Relaxed structures from a DFT study of HfO2 (P21/c); baddeleyite structure, axes a < b < c, β = 100°, in tension along [001]

They can include metastable forms, forms that only their symmetry keeps from distorting, and reference structures, such as a clean host or a free molecule. Many lattices were held, and may come from another functional.

The crystal (HfO2), relaxed in r2SCAN with its tensile strain held at 1% and its other strains free:
{"group": "P2_1/c", "cell": {"a": 5.11, "b": 5.158, "c": 5.334, "beta": 99.66}, "sites": [["Hf", "4e", 0.2236, 0.5421, 0.792], ["O", "4e", 0.0519, 0.243, 0.0225], ["O", "4e", 0.4325, 0.6719, 0.1507]]}

The crystal (HfO2), relaxed in r2SCAN with its tensile strain held at 2.5% and its other strains free:
{"group": "P2_1/c", "cell": {"a": 5.106, "b": 5.127, "c": 5.413, "beta": 99.85}, "sites": [["Hf", "4e", 0.2242, 0.5424, 0.7917], ["O", "4e", 0.0517, 0.2441, 0.0256], ["O", "4e", 0.4367, 0.6812, 0.1422]]}

The crystal (HfO2), relaxed in r2SCAN with its tensile strain held at 5% and its other strains free:
{"group": "P2_1/c", "cell": {"a": 5.088, "b": 5.083, "c": 5.545, "beta": 99.86}, "sites": [["Hf", "4e", 0.2254, 0.5425, 0.291], ["O", "4e", 0.0522, 0.2452, 0.5326], ["O", "4e", 0.4399, 0.69, 0.6337]]}

The crystal (HfO2), relaxed in r2SCAN with its tensile strain held at 7.5% and its other strains free:
{"group": "P2_1/c", "cell": {"a": 5.073, "b": 5.043, "c": 5.677, "beta": 99.32}, "sites": [["Hf", "4e", 0.2278, 0.5411, 0.291], ["O", "4e", 0.0536, 0.2467, 0.5443], ["O", "4e", 0.4402, 0.696, 0.6272]]}

The crystal (HfO2), relaxed in r2SCAN with its tensile strain held at 6.25% and its other strains free:
{"group": "P2_1/c", "cell": {"a": 5.079, "b": 5.063, "c": 5.611, "beta": 99.7}, "sites": [["Hf", "4e", 0.2737, 0.0421, 0.2091], ["O", "4e", 0.0597, 0.1929, 0.8695], ["O", "4e", 0.4472, 0.7459, 0.9627]]}

The crystal (HfO2), relaxed in r2SCAN with its tensile strain held at 7.81% and its other strains free:
{"group": "P2_1/c", "cell": {"a": 5.07, "b": 5.028, "c": 5.693, "beta": 98.49}, "sites": [["Hf", "4e", 0.2293, 0.5374, 0.2932], ["O", "4e", 0.0562, 0.2481, 0.5488], ["O", "4e", 0.4384, 0.698, 0.6254]]}

The crystal (HfO2), relaxed in r2SCAN with its tensile strain held at 7.25% and its other strains free:
{"group": "P2_1/c", "cell": {"a": 5.072, "b": 5.044, "c": 5.664, "beta": 99.19}, "sites": [["Hf", "4e", 0.2277, 0.5402, 0.7915], ["O", "4e", 0.0542, 0.2469, 0.0433], ["O", "4e", 0.4398, 0.6957, 0.1277]]}

The crystal (HfO2), relaxed in PBEsol with its tensile strain held at 1% and its other strains free:
{"group": "P2_1/c", "cell": {"a": 5.097, "b": 5.157, "c": 5.318, "beta": 99.82}, "sites": [["Hf", "4e", 0.2227, 0.5432, 0.292], ["O", "4e", 0.0527, 0.2425, 0.5212], ["O", "4e", 0.4317, 0.6691, 0.6531]]}

The crystal (HfO2), relaxed in PBEsol with its tensile strain held at 2.5% and its other strains free:
{"group": "P2_1/c", "cell": {"a": 5.093, "b": 5.127, "c": 5.397, "beta": 100.06}, "sites": [["Hf", "4e", 0.2769, 0.0438, 0.2082], ["O", "4e", 0.0641, 0.1782, 0.8552], ["O", "4e", 0.4476, 0.7435, 0.9763]]}

The crystal (HfO2), relaxed in PBEsol with its tensile strain held at 5% and its other strains free:
{"group": "P2_1/c", "cell": {"a": 5.076, "b": 5.083, "c": 5.528, "beta": 100.23}, "sites": [["Hf", "4e", 0.2239, 0.5442, 0.2912], ["O", "4e", 0.053, 0.2447, 0.5293], ["O", "4e", 0.4396, 0.6874, 0.6359]]}

The crystal (HfO2), relaxed in PBEsol with its tensile strain held at 7.5% and its other strains free:
{"group": "P2_1/c", "cell": {"a": 5.058, "b": 5.044, "c": 5.66, "beta": 100.0}, "sites": [["Hf", "4e", 0.2256, 0.5438, 0.7906], ["O", "4e", 0.0537, 0.2457, 0.0382], ["O", "4e", 0.4406, 0.693, 0.1299]]}

The crystal (HfO2), relaxed in PBEsol with its tensile strain held at 6.25% and its other strains free:
{"group": "P2_1/c", "cell": {"a": 5.067, "b": 5.062, "c": 5.594, "beta": 100.14}, "sites": [["Hf", "4e", 0.2247, 0.544, 0.2908], ["O", "4e", 0.0532, 0.2452, 0.5335], ["O", "4e", 0.4404, 0.6907, 0.6325]]}

The crystal (HfO2), relaxed in PBEsol with its tensile strain held at 8.75% and its other strains free:
{"group": "P2_1/c", "cell": {"a": 5.048, "b": 5.026, "c": 5.726, "beta": 99.66}, "sites": [["Hf", "4e", 0.2271, 0.5431, 0.2903], ["O", "4e", 0.0543, 0.2463, 0.5449], ["O", "4e", 0.4404, 0.6954, 0.6271]]}

The crystal (HfO2), relaxed in PBEsol with its tensile strain held at 9.06% and its other strains free:
{"group": "P2_1/c", "cell": {"a": 5.047, "b": 5.019, "c": 5.742, "beta": 99.48}, "sites": [["Hf", "4e", 0.2722, 0.0427, 0.2096], ["O", "4e", 0.0596, 0.1963, 0.874], ["O", "4e", 0.4455, 0.7466, 0.9527]]}

The crystal (HfO2), relaxed in PBEsol with its tensile strain held at 8.12% and its other strains free:
{"group": "P2_1/c", "cell": {"a": 5.051, "b": 5.033, "c": 5.693, "beta": 99.76}, "sites": [["Hf", "4e", 0.2264, 0.5431, 0.7906], ["O", "4e", 0.0542, 0.2461, 0.0414], ["O", "4e", 0.4404, 0.6942, 0.1284]]}

The crystal (HfO2), relaxed in RPBE with its tensile strain held at 1% and its other strains free:
{"group": "P2_1/c", "cell": {"a": 5.194, "b": 5.219, "c": 5.447, "beta": 99.79}, "sites": [["Hf", "4e", 0.2253, 0.5437, 0.7913], ["O", "4e", 0.0494, 0.2436, 0.0279], ["O", "4e", 0.4364, 0.6792, 0.1438]]}

The crystal (HfO2), relaxed in RPBE with its tensile strain held at 2.5% and its other strains free:
{"group": "P2_1/c", "cell": {"a": 5.184, "b": 5.194, "c": 5.528, "beta": 99.83}, "sites": [["Hf", "4e", 0.226, 0.544, 0.2906], ["O", "4e", 0.0493, 0.2442, 0.5325], ["O", "4e", 0.4386, 0.6847, 0.6384]]}

The crystal (HfO2), relaxed in RPBE with its tensile strain held at 5% and its other strains free:
{"group": "P2_1/c", "cell": {"a": 5.17, "b": 5.158, "c": 5.663, "beta": 99.63}, "sites": [["Hf", "4e", 0.2282, 0.5445, 0.2887], ["O", "4e", 0.0489, 0.2451, 0.5445], ["O", "4e", 0.4411, 0.6922, 0.6303]]}

The crystal (HfO2), relaxed in RPBE with its tensile strain held at 3.75% and its other strains free:
{"group": "P2_1/c", "cell": {"a": 5.177, "b": 5.175, "c": 5.596, "beta": 99.75}, "sites": [["Hf", "4e", 0.273, 0.0442, 0.7102], ["O", "4e", 0.06, 0.1889, 0.366], ["O", "4e", 0.4509, 0.7447, 0.462]]}

The crystal (HfO2), relaxed in RPBE with its tensile strain held at 4.37% and its other strains free:
{"group": "P2_1/c", "cell": {"a": 5.173, "b": 5.166, "c": 5.629, "beta": 99.69}, "sites": [["Hf", "4e", 0.2275, 0.5443, 0.2893], ["O", "4e", 0.0491, 0.245, 0.5411], ["O", "4e", 0.4405, 0.6904, 0.6322]]}

The crystal (HfO2), relaxed in RPBE with its tensile strain held at 5.63% and its other strains free:
{"group": "P2_1/c", "cell": {"a": 5.17, "b": 5.147, "c": 5.697, "beta": 99.43}, "sites": [["Hf", "4e", 0.2292, 0.5441, 0.289], ["O", "4e", 0.0494, 0.2457, 0.5491], ["O", "4e", 0.4408, 0.6936, 0.6283]]}
